Relaxed structures from a DFT study of Mn on B's site at the coherent twin boundary on (111) in BN (F-43m)

They can include metastable forms and reference structures, such as a clean host or a free molecule. Learned potentials proposed many of the starting structures, and made any amorphous part.

A guest at one site (B191MnN192, charge -1, net moment 5 μB), relaxed in r2SCAN:
384
Lattice="7.6573 -4.4209 0 0 8.8419 0 0 0 33.382" pbc="T T T"
N 2.553 -0.26 1.433
N 1.051 2.34 1.433
N 4.054 2.34 1.433
N 6.335 -2.198 1.529
N 0.009 0.005 1.524
N 5.095 0.005 1.524
N 7.623 0.033 1.529
N 6.427 2.223 1.529
N 2.552 4.41 1.524
N 5.139 4.454 1.529
N 1.264 6.585 1.529
N 3.841 6.585 1.529
B 5.105 -2.948 2.048
B 7.622 -2.917 2.034
B 3.82 -0.783 2.034
B 6.362 -0.726 2.049
B 5.141 1.504 2.034
B 1.232 3.7 2.034
B 3.873 3.7 2.034
B 6.401 3.695 2.049
B 0 5.894 2.048
B 2.552 5.872 2.049
B 1.285 8.059 2.034
Mn 2.552 1.473 2.077
N 5.105 -2.947 3.631
N 7.656 -2.94 3.632
N 3.823 -0.742 3.632
N 6.374 -0.733 3.627
N 5.106 1.481 3.632
N 1.269 3.681 3.632
N 3.835 3.681 3.632
N 6.388 3.688 3.627
N 0 5.894 3.631
N 2.552 5.886 3.627
N 1.282 8.1 3.632
N 2.553 1.473 3.925
B 6.385 -3.681 4.145
B 5.1 -1.473 4.145
B 7.655 -1.473 4.145
B 6.378 0.74 4.145
B 5.107 2.948 4.145
B 1.275 5.153 4.145
B 3.83 5.153 4.145
B 0.005 7.369 4.145
B 2.552 7.366 4.145
B 1.278 0.738 4.202
B 3.827 0.738 4.202
B 2.552 2.945 4.202
N 5.107 -1.475 5.727
N 7.656 -1.473 5.727
N 6.383 0.735 5.727
N 5.106 2.948 5.727
N 7.655 2.946 5.727
N 1.276 5.16 5.727
N 3.829 5.16 5.727
N 6.379 5.156 5.727
N 2.552 7.367 5.727
N 1.251 0.722 5.775
N 3.854 0.722 5.775
N 2.552 2.976 5.775
B 3.83 -2.21 6.237
B 6.381 -2.212 6.237
B 6.381 2.209 6.237
B 0.001 4.421 6.237
B 5.104 4.421 6.237
B 1.275 6.632 6.237
B 2.552 -0.004 6.257
B 5.114 -0.005 6.258
B 1.273 2.212 6.257
B 3.832 2.212 6.257
B 2.552 4.431 6.258
B 7.649 4.416 6.258
N 3.829 -2.21 7.816
N 6.382 -2.212 7.816
N 2.552 -0.003 7.826
N 5.113 -0.005 7.827
N 1.274 2.212 7.826
N 3.831 2.212 7.826
N 6.381 2.209 7.816
N 0.001 4.421 7.816
N 2.552 4.43 7.827
N 5.103 4.421 7.816
N 7.649 4.416 7.827
N 1.275 6.632 7.816
B 5.105 -2.947 8.331
B 7.655 -2.949 8.337
B 3.831 -0.739 8.337
B 6.384 -0.739 8.337
B 2.552 1.473 8.338
B 5.108 1.472 8.337
B 1.276 3.687 8.337
B 3.829 3.687 8.337
B 6.378 3.682 8.337
B 0 5.894 8.331
B 2.552 5.898 8.337
B 1.274 8.103 8.337
N 5.105 -2.947 9.918
N 7.656 -2.948 9.921
N 3.83 -0.738 9.921
N 6.383 -0.738 9.921
N 2.552 1.473 9.921
N 5.106 1.473 9.921
N 1.276 3.685 9.921
N 3.829 3.685 9.921
N 6.379 3.683 9.921
N 0 5.894 9.918
N 2.552 5.897 9.921
N 1.275 8.104 9.921
B 3.829 -2.21 10.435
B 6.381 -2.211 10.435
B 2.552 -0.001 10.436
B 5.106 -0.001 10.436
B 1.276 2.211 10.436
B 3.829 2.211 10.436
B 6.381 2.21 10.435
B 0.001 4.421 10.435
B 2.552 4.422 10.436
B 5.104 4.421 10.435
B 7.656 4.42 10.436
B 1.276 6.632 10.435
N 3.829 -2.211 12.003
N 6.381 -2.211 12.003
N 0 0 12.003
N 2.552 0 12.003
N 5.105 0 12.003
N 1.276 2.21 12.003
N 3.829 2.21 12.003
N 6.381 2.21 12.003
N 0 4.421 12.003
N 2.552 4.421 12.003
N 5.105 4.421 12.003
N 1.276 6.631 12.003
B 6.381 -3.684 12.518
B 2.552 -1.474 12.518
B 5.105 -1.474 12.518
B 1.276 0.737 12.518
B 3.829 0.737 12.518
B 6.381 0.737 12.518
B 0 2.947 12.518
B 2.552 2.947 12.518
B 5.105 2.947 12.518
B 1.276 5.158 12.518
B 3.829 5.158 12.518
B 0 7.368 12.518
N 6.381 -3.684 14.084
N 2.552 -1.474 14.084
N 5.105 -1.474 14.084
N 1.276 0.737 14.084
N 3.829 0.737 14.084
N 6.381 0.737 14.084
N 0 2.947 14.084
N 2.552 2.947 14.084
N 5.105 2.947 14.084
N 1.276 5.158 14.084
N 3.829 5.158 14.084
N 0 7.368 14.084
B 5.105 -2.947 14.6
B 1.276 -0.737 14.6
B 3.829 -0.737 14.6
B 6.381 -0.737 14.6
B 0 1.473 14.6
B 2.552 1.473 14.6
B 5.105 1.473 14.6
B 1.276 3.684 14.6
B 3.829 3.684 14.6
B 6.381 3.684 14.6
B 0 5.894 14.6
B 2.552 5.894 14.6
N 5.105 -2.947 16.165
N 1.276 -0.737 16.164
N 3.829 -0.737 16.164
N 6.381 -0.737 16.165
N 0 1.473 16.164
N 2.552 1.473 16.164
N 5.105 1.473 16.164
N 1.276 3.684 16.164
N 3.829 3.684 16.164
N 6.381 3.684 16.165
N 0 5.894 16.165
N 2.552 5.894 16.165
B 3.829 -2.211 16.682
B 6.381 -2.211 16.682
B 0 0 16.682
B 2.552 0 16.682
B 5.105 0 16.682
B 1.276 2.21 16.682
B 3.829 2.21 16.682
B 6.381 2.21 16.682
B 0 4.421 16.682
B 2.552 4.421 16.682
B 5.105 4.421 16.682
B 1.276 6.631 16.682
N 3.829 -2.211 18.244
N 6.381 -2.211 18.244
N 0 0 18.244
N 2.552 0 18.244
N 5.105 0 18.244
N 1.276 2.21 18.244
N 3.829 2.21 18.244
N 6.381 2.21 18.244
N 0 4.421 18.244
N 2.552 4.421 18.244
N 5.105 4.421 18.244
N 1.276 6.631 18.244
B 6.381 -3.684 18.764
B 2.552 -1.474 18.764
B 5.105 -1.474 18.764
B 1.276 0.737 18.764
B 3.829 0.737 18.764
B 6.381 0.737 18.764
B 0 2.947 18.764
B 2.552 2.947 18.764
B 5.105 2.947 18.764
B 1.276 5.158 18.764
B 3.829 5.158 18.764
B 0 7.368 18.764
N 6.381 -3.684 20.323
N 2.552 -1.474 20.323
N 5.105 -1.474 20.323
N 1.276 0.737 20.323
N 3.829 0.737 20.323
N 6.381 0.737 20.323
N 0 2.947 20.323
N 2.552 2.947 20.323
N 5.105 2.947 20.323
N 1.276 5.158 20.323
N 3.829 5.158 20.323
N 0 7.368 20.323
B 5.105 -2.947 20.845
B 1.276 -0.737 20.845
B 3.829 -0.737 20.845
B 6.381 -0.737 20.845
B 0 1.473 20.845
B 2.552 1.473 20.845
B 5.105 1.473 20.845
B 1.276 3.684 20.845
B 3.829 3.684 20.845
B 6.381 3.684 20.845
B 0 5.894 20.845
B 2.552 5.894 20.845
N 5.105 -2.947 22.402
N 1.276 -0.737 22.402
N 3.829 -0.737 22.402
N 6.381 -0.737 22.402
N 0 1.473 22.402
N 2.552 1.473 22.402
N 5.105 1.473 22.402
N 1.276 3.684 22.402
N 3.829 3.684 22.402
N 6.381 3.684 22.402
N 0 5.894 22.402
N 2.552 5.894 22.402
B 3.829 -2.211 22.925
B 6.381 -2.211 22.925
B 0 0 22.925
B 2.552 0 22.925
B 5.105 0 22.925
B 1.276 2.21 22.925
B 3.829 2.21 22.925
B 6.381 2.21 22.925
B 0 4.421 22.925
B 2.552 4.421 22.925
B 5.105 4.421 22.925
B 1.276 6.631 22.925
N 3.829 -2.211 24.48
N 6.381 -2.211 24.48
N 0 0 24.48
N 2.552 0 24.479
N 5.105 0 24.48
N 1.276 2.21 24.479
N 3.829 2.21 24.479
N 6.381 2.21 24.48
N 0 4.421 24.48
N 2.552 4.421 24.48
N 5.105 4.421 24.48
N 1.276 6.631 24.48
B 6.381 -3.684 25.009
B 2.552 -1.474 25.009
B 5.105 -1.474 25.009
B 1.276 0.737 25.009
B 3.828 0.737 25.009
B 6.381 0.737 25.009
B 0 2.947 25.009
B 2.552 2.947 25.009
B 5.105 2.947 25.009
B 1.276 5.158 25.009
B 3.829 5.158 25.009
B 0 7.368 25.009
N 6.381 -3.684 26.574
N 2.552 -1.474 26.575
N 5.105 -1.474 26.574
N 1.277 0.737 26.574
N 3.828 0.737 26.574
N 6.381 0.737 26.574
N 0 2.947 26.575
N 2.552 2.947 26.574
N 5.105 2.947 26.575
N 1.276 5.157 26.574
N 3.829 5.157 26.574
N 0 7.368 26.574
B 3.829 -2.211 27.104
B 6.381 -2.211 27.104
B 0.001 0 27.103
B 2.552 0 27.104
B 5.104 0 27.103
B 1.277 2.21 27.104
B 3.828 2.21 27.104
B 6.381 2.21 27.104
B 0 4.421 27.104
B 2.552 4.42 27.103
B 5.105 4.421 27.104
B 1.276 6.631 27.104
N 6.38 -2.21 28.654
N 0.002 0.001 28.651
N 2.552 0 28.655
N 5.103 0.001 28.651
N 1.277 2.21 28.655
N 3.828 2.21 28.655
N 6.382 2.211 28.654
N -0.001 4.421 28.654
N 2.552 4.419 28.651
N 5.106 4.421 28.654
N 1.276 6.63 28.654
N 3.829 6.63 28.654
B 5.105 -2.947 29.183
B 1.277 -0.737 29.182
B 3.828 -0.737 29.182
B 6.377 -0.734 29.179
B 0.001 1.474 29.182
B 2.552 1.473 29.186
B 5.104 1.474 29.182
B 1.276 3.683 29.182
B 3.829 3.683 29.182
B 6.386 3.686 29.179
B 0 5.894 29.183
B 2.552 5.889 29.179
N 5.105 -2.947 30.735
N 3.827 -0.739 30.731
N 6.372 -0.732 30.725
N -0.001 1.476 30.731
N 2.552 1.473 30.739
N 5.106 1.476 30.731
N 1.274 3.683 30.731
N 3.831 3.683 30.731
N 6.39 3.689 30.725
N 0 5.894 30.735
N 2.552 5.884 30.725
N 1.278 8.103 30.731
B 7.643 -1.466 31.25
B 5.119 2.955 31.25
B 2.552 7.351 31.25
B 6.385 -3.68 31.262
B 5.099 -1.472 31.262
B 1.276 0.737 31.269
B 3.829 0.737 31.269
B 6.377 0.741 31.262
B 2.552 2.947 31.269
B 1.275 5.152 31.262
B 3.83 5.152 31.262
B 0.006 7.37 31.262
N 6.386 -3.676 32.816
N 5.095 -1.474 32.816
N 7.626 -1.456 32.779
N 1.272 0.734 32.82
N 3.832 0.734 32.82
N 6.376 0.745 32.816
N 2.552 2.951 32.82
N 5.136 2.965 32.779
N 1.272 5.149 32.816
N 3.833 5.149 32.816
N 2.552 7.332 32.779
N 0.01 7.368 32.816
B 6.367 -2.201 33.341
B 0.007 0.004 33.349
B 2.552 -0.049 33.334
B 5.098 0.004 33.349
B 7.642 0.007 33.341
B 1.234 2.235 33.334
B 3.871 2.235 33.334
B 6.395 2.22 33.341
B 2.552 4.412 33.349
B 5.12 4.428 33.341
B 1.278 6.614 33.341
B 3.827 6.614 33.341

A guest at one site (B191MnN192, charge -1, net moment 5 μB), relaxed in r2SCAN:
384
Lattice="7.6573 -4.4209 0 0 8.8419 0 0 0 33.382" pbc="T T T"
N 6.38 -2.21 1.524
N 0.002 0.001 1.521
N 2.552 0 1.525
N 5.103 0.001 1.521
N 1.277 2.21 1.525
N 3.828 2.21 1.525
N 6.382 2.211 1.524
N -0.001 4.421 1.524
N 2.552 4.418 1.521
N 5.106 4.421 1.524
N 1.276 6.63 1.524
N 3.829 6.63 1.524
B 6.377 -0.735 2.049
B 6.385 3.686 2.049
B 2.552 5.889 2.049
B 5.105 -2.948 2.053
B 1.277 -0.737 2.052
B 3.828 -0.737 2.052
B 0.001 1.474 2.052
B 2.552 1.473 2.056
B 5.104 1.474 2.052
B 1.276 3.683 2.052
B 3.829 3.683 2.052
B 0 5.894 2.053
N 5.105 -2.948 3.605
N 3.827 -0.739 3.601
N 6.372 -0.732 3.595
N -0.001 1.476 3.601
N 2.552 1.473 3.609
N 5.105 1.476 3.601
N 1.274 3.683 3.601
N 3.831 3.683 3.601
N 6.39 3.689 3.595
N 0 5.894 3.605
N 2.552 5.884 3.595
N 1.278 8.103 3.601
B 6.385 -3.68 4.132
B 5.099 -1.472 4.132
B 7.643 -1.466 4.12
B 1.276 0.737 4.14
B 3.829 0.737 4.14
B 6.377 0.74 4.132
B 2.552 2.947 4.14
B 5.119 2.955 4.12
B 1.275 5.152 4.132
B 3.83 5.152 4.132
B 0.006 7.37 4.132
B 2.552 7.352 4.12
N 7.626 -1.456 5.649
N 5.136 2.965 5.649
N 2.552 7.332 5.649
N 6.386 -3.676 5.686
N 5.095 -1.474 5.686
N 1.273 0.734 5.691
N 3.832 0.734 5.691
N 6.376 0.745 5.686
N 2.552 2.951 5.691
N 1.272 5.149 5.686
N 3.833 5.149 5.686
N 0.01 7.368 5.686
B 6.367 -2.201 6.211
B 0.007 0.004 6.219
B 2.552 -0.049 6.205
B 5.098 0.004 6.219
B 7.642 0.007 6.211
B 1.234 2.234 6.205
B 3.871 2.234 6.205
B 6.395 2.22 6.211
B 2.552 4.412 6.219
B 5.12 4.428 6.211
B 1.278 6.614 6.211
B 3.827 6.614 6.211
N 2.552 -0.26 7.687
N 1.051 2.34 7.687
N 4.054 2.34 7.687
N 6.334 -2.197 7.78
N 0.01 0.005 7.776
N 5.095 0.005 7.776
N 7.622 0.034 7.78
N 6.428 2.224 7.78
N 2.552 4.409 7.776
N 5.14 4.455 7.78
N 1.264 6.584 7.78
N 3.841 6.584 7.78
B 5.105 -2.948 8.302
B 7.622 -2.914 8.289
B 3.817 -0.785 8.289
B 6.362 -0.726 8.303
Mn 2.552 1.473 8.341
B 5.14 1.507 8.289
B 1.229 3.698 8.289
B 3.876 3.698 8.289
B 6.401 3.695 8.303
B 0 5.894 8.302
B 2.552 5.872 8.303
B 1.288 8.057 8.289
N 5.105 -2.948 9.898
N 1.281 -0.741 9.899
N 3.824 -0.741 9.899
N 6.377 -0.735 9.894
N 0 1.48 9.899
N 5.105 1.48 9.899
N 1.271 3.681 9.899
N 3.834 3.681 9.899
N 6.385 3.686 9.894
N 0 5.894 9.898
N 2.552 5.889 9.894
N 2.552 1.473 10.19
B 6.381 -2.209 10.416
B 0.005 0.003 10.408
B 5.1 0.003 10.408
B 7.656 -0.001 10.416
B 6.381 2.212 10.416
B 2.552 4.414 10.408
B 5.106 4.42 10.416
B 1.278 6.63 10.416
B 3.827 6.63 10.416
B 2.552 -0.001 10.479
B 1.276 2.21 10.479
B 3.829 2.21 10.479
N 6.378 -2.207 11.996
N 0.002 0.001 11.993
N 2.552 -0.029 12.046
N 5.103 0.001 11.993
N 7.653 0.001 11.996
N 1.251 2.225 12.046
N 3.853 2.225 12.046
N 6.385 2.213 11.996
N 2.552 4.418 11.993
N 5.109 4.422 11.996
N 1.277 6.627 11.996
N 3.828 6.627 11.996
B 6.383 -3.682 12.505
B 5.102 -1.474 12.505
B 7.648 -1.468 12.528
B 1.273 0.735 12.529
B 3.832 0.735 12.529
B 6.38 0.739 12.505
B 2.552 2.951 12.529
B 5.115 2.953 12.528
B 1.275 5.155 12.505
B 3.83 5.155 12.505
B 0.003 7.368 12.505
B 2.552 7.357 12.528
N 6.382 -3.683 14.084
N 5.103 -1.474 14.084
N 7.649 -1.469 14.098
N 1.274 0.735 14.097
N 3.831 0.735 14.097
N 6.38 0.738 14.084
N 2.552 2.95 14.097
N 5.114 2.952 14.098
N 1.276 5.156 14.084
N 3.829 5.156 14.084
N 0.002 7.368 14.084
N 2.552 7.358 14.098
B 5.105 -2.948 14.595
B 7.655 -2.946 14.603
B 3.829 -0.74 14.603
B 6.377 -0.735 14.602
B 2.552 1.473 14.605
B 5.107 1.475 14.603
B 1.274 3.685 14.603
B 3.831 3.685 14.603
B 6.385 3.686 14.602
B 0 5.894 14.595
B 2.552 5.89 14.602
B 1.276 8.102 14.603
N 5.105 -2.948 16.17
N 7.656 -2.947 16.174
N 3.829 -0.738 16.174
N 6.378 -0.735 16.173
N 2.552 1.473 16.174
N 5.106 1.474 16.174
N 1.275 3.685 16.174
N 3.83 3.685 16.174
N 6.384 3.685 16.173
N 0 5.894 16.17
N 2.552 5.891 16.173
N 1.276 8.103 16.174
B 6.38 -2.21 16.685
B 0.001 0 16.687
B 2.552 -0.001 16.686
B 5.104 0 16.687
B 7.656 0 16.685
B 1.276 2.211 16.686
B 3.829 2.211 16.686
B 6.382 2.211 16.685
B 2.552 4.42 16.687
B 5.106 4.421 16.685
B 1.276 6.63 16.685
B 3.829 6.63 16.685
N 6.381 -2.21 18.254
N 0 0 18.255
N 2.552 -0.001 18.255
N 5.104 0 18.255
N 1.276 2.21 18.255
N 3.829 2.21 18.255
N 6.382 2.21 18.254
N -0.001 4.421 18.254
N 2.552 4.42 18.255
N 5.105 4.421 18.254
N 1.276 6.63 18.254
N 3.829 6.63 18.254
B 6.381 -3.684 18.769
B 2.552 -1.474 18.769
B 5.105 -1.474 18.769
B 1.276 0.737 18.769
B 3.829 0.737 18.769
B 6.381 0.737 18.769
B 0 2.947 18.769
B 2.552 2.947 18.769
B 5.105 2.947 18.769
B 1.276 5.157 18.769
B 3.829 5.157 18.769
B 0 7.368 18.769
N 6.381 -3.684 20.336
N 2.552 -1.474 20.335
N 5.105 -1.474 20.336
N 1.276 0.737 20.336
N 3.829 0.737 20.336
N 6.381 0.737 20.336
N 0 2.947 20.335
N 2.552 2.947 20.336
N 5.105 2.947 20.335
N 1.276 5.157 20.336
N 3.829 5.157 20.336
N 0 7.368 20.336
B 5.105 -2.948 20.852
B 1.276 -0.737 20.852
B 3.829 -0.737 20.852
B 6.381 -0.737 20.852
B 0 1.473 20.852
B 2.552 1.473 20.852
B 5.105 1.473 20.852
B 1.276 3.684 20.852
B 3.829 3.684 20.852
B 6.381 3.684 20.852
B 0 5.894 20.852
B 2.552 5.894 20.852
N 5.105 -2.948 22.416
N 1.276 -0.737 22.416
N 3.829 -0.737 22.416
N 6.381 -0.737 22.416
N 0 1.473 22.416
N 2.552 1.473 22.416
N 5.105 1.473 22.416
N 1.276 3.684 22.416
N 3.829 3.684 22.416
N 6.381 3.684 22.416
N 0 5.894 22.416
N 2.552 5.894 22.416
B 3.829 -2.211 22.934
B 6.381 -2.211 22.934
B 0 0 22.934
B 2.552 0 22.934
B 5.105 0 22.934
B 1.276 2.21 22.934
B 3.829 2.21 22.934
B 6.381 2.21 22.934
B 0 4.421 22.934
B 2.552 4.421 22.934
B 5.105 4.421 22.934
B 1.276 6.631 22.934
N 3.829 -2.211 24.495
N 6.381 -2.211 24.495
N 0 0 24.495
N 2.552 0 24.495
N 5.105 0 24.495
N 1.276 2.21 24.495
N 3.829 2.21 24.495
N 6.381 2.21 24.495
N 0 4.421 24.495
N 2.552 4.421 24.495
N 5.105 4.421 24.495
N 1.276 6.631 24.495
B 6.381 -3.684 25.019
B 2.552 -1.474 25.019
B 5.105 -1.474 25.019
B 1.276 0.737 25.019
B 3.829 0.737 25.019
B 6.381 0.737 25.019
B 0 2.947 25.019
B 2.552 2.947 25.019
B 5.105 2.947 25.019
B 1.276 5.157 25.019
B 3.829 5.157 25.019
B 0 7.368 25.019
N 6.381 -3.684 26.591
N 2.552 -1.474 26.591
N 5.105 -1.474 26.591
N 1.276 0.737 26.591
N 3.829 0.737 26.591
N 6.381 0.737 26.591
N 0 2.947 26.591
N 2.552 2.947 26.591
N 5.105 2.947 26.591
N 1.276 5.157 26.591
N 3.829 5.157 26.591
N 0 7.368 26.591
B 3.829 -2.211 27.116
B 6.381 -2.211 27.116
B 0 0 27.116
B 2.552 0 27.115
B 5.105 0 27.116
B 1.276 2.21 27.115
B 3.829 2.21 27.115
B 6.381 2.21 27.116
B 0 4.421 27.116
B 2.552 4.421 27.116
B 5.105 4.421 27.116
B 1.276 6.631 27.116
N 3.829 -2.211 28.672
N 6.381 -2.211 28.672
N 0 0 28.672
N 2.552 0 28.672
N 5.105 0 28.672
N 1.276 2.21 28.672
N 3.829 2.21 28.672
N 6.381 2.21 28.672
N 0 4.421 28.672
N 2.552 4.421 28.672
N 5.105 4.421 28.672
N 1.276 6.631 28.672
B 5.105 -2.948 29.195
B 1.276 -0.737 29.195
B 3.829 -0.737 29.195
B 6.381 -0.737 29.195
B 0 1.473 29.195
B 2.552 1.473 29.195
B 5.105 1.473 29.195
B 1.276 3.684 29.195
B 3.829 3.684 29.195
B 6.381 3.684 29.195
B 0 5.894 29.195
B 2.552 5.894 29.195
N 2.552 1.473 30.75
N 5.105 -2.948 30.75
N 1.276 -0.737 30.75
N 3.829 -0.737 30.75
N 6.381 -0.737 30.75
N 0 1.473 30.75
N 5.105 1.473 30.75
N 1.276 3.684 30.75
N 3.829 3.684 30.75
N 6.381 3.684 30.75
N 0 5.894 30.75
N 2.552 5.894 30.75
B 6.381 -3.684 31.275
B 2.552 -1.474 31.276
B 5.105 -1.474 31.275
B 1.276 0.737 31.275
B 3.828 0.737 31.275
B 6.381 0.737 31.275
B 0 2.947 31.276
B 2.552 2.947 31.275
B 5.105 2.947 31.276
B 1.276 5.157 31.275
B 3.829 5.157 31.275
B 0 7.368 31.275
N 6.381 -3.684 32.828
N 2.552 -1.474 32.829
N 5.105 -1.474 32.828
N 1.277 0.737 32.828
N 3.828 0.737 32.828
N 6.381 0.737 32.828
N 0 2.947 32.829
N 2.552 2.946 32.828
N 5.105 2.947 32.829
N 1.276 5.157 32.828
N 3.829 5.157 32.828
N 0 7.368 32.828
B 3.829 -2.211 33.355
B 6.381 -2.211 33.355
B 0.001 0 33.354
B 2.552 0 33.355
B 5.104 0 33.354
B 1.277 2.21 33.355
B 3.828 2.21 33.355
B 6.381 2.21 33.355
B 0 4.421 33.355
B 2.552 4.42 33.354
B 5.105 4.421 33.355
B 1.276 6.631 33.355
